Relaxed point defects in HfAs (P63/mmc)

Each is one defect in a periodic cell, named by the atoms that it adds and removes. Nearby atoms may have rearranged, and its site needn't be the most stable one. Unless it was free, the lattice is the bulk crystal's, which may come from another functional.

One interstitial O atom (As28Hf28O), relaxed in r2SCAN with the lattice free:
57
Lattice="7.5984 6.5804 0 1.8996 -9.8707 0 0 0 -12.7686" pbc="T T T"
As 1.9 -9.852 -12.193
Hf 3.8 -4.368 -11.28
Hf 5.701 -1.084 -11.258
Hf 3.794 2.213 -11.258
Hf 7.602 2.217 -11.258
Hf 1.898 -7.481 -11.209
Hf 7.446 -4.459 -11.209
Hf 2.055 -1.165 -11.209
As 7.569 -2.167 -9.567
As 1.922 1.137 -9.567
As 5.699 1.115 -9.563
As 7.607 4.376 -9.567
As 5.647 -5.493 -9.53
As 1.902 -5.406 -9.53
As 3.85 -2.206 -9.53
Hf 1.875 -7.669 -7.899
Hf 7.621 -4.384 -7.899
Hf 1.903 -1.051 -7.899
Hf 5.715 -1.07 -7.852
Hf 3.799 2.194 -7.852
Hf 7.584 2.222 -7.852
Hf 3.8 -4.368 -7.839
As 1.9 -9.852 -6.387
As 3.756 -6.579 -6.404
As 5.736 -3.301 -6.404
As 1.907 -3.225 -6.404
As 3.809 0.003 -6.366
As 7.608 0.035 -6.366
As 5.681 3.308 -6.366
Hf 5.631 -5.508 -4.899
Hf 1.897 -5.384 -4.899
Hf 3.871 -2.213 -4.899
Hf 7.598 -2.176 -4.89
Hf 1.899 1.116 -4.89
Hf 5.699 1.115 -4.868
Hf 7.6 4.406 -4.89
As 1.896 -7.523 -3.309
As 7.483 -4.439 -3.309
As 2.02 -1.143 -3.309
As 3.8 -4.368 -3.181
As 5.749 -1.099 -3.161
As 3.756 2.179 -3.161
As 7.592 2.266 -3.161
O 1.9 -9.852 -1.943
Hf 1.893 -5.492 -1.498
Hf 5.726 -5.458 -1.498
Hf 7.764 -2.263 -1.507
Hf 3.78 -2.155 -1.498
Hf 1.741 1.016 -1.507
Hf 5.699 1.115 -1.502
Hf 7.592 4.593 -1.507
As 3.817 -6.585 -0.039
As 1.871 -3.276 -0.039
As 5.71 -3.245 -0.039
As 3.788 0.048 -0.02
As 7.579 -0.007 -0.02
As 5.731 3.304 -0.02
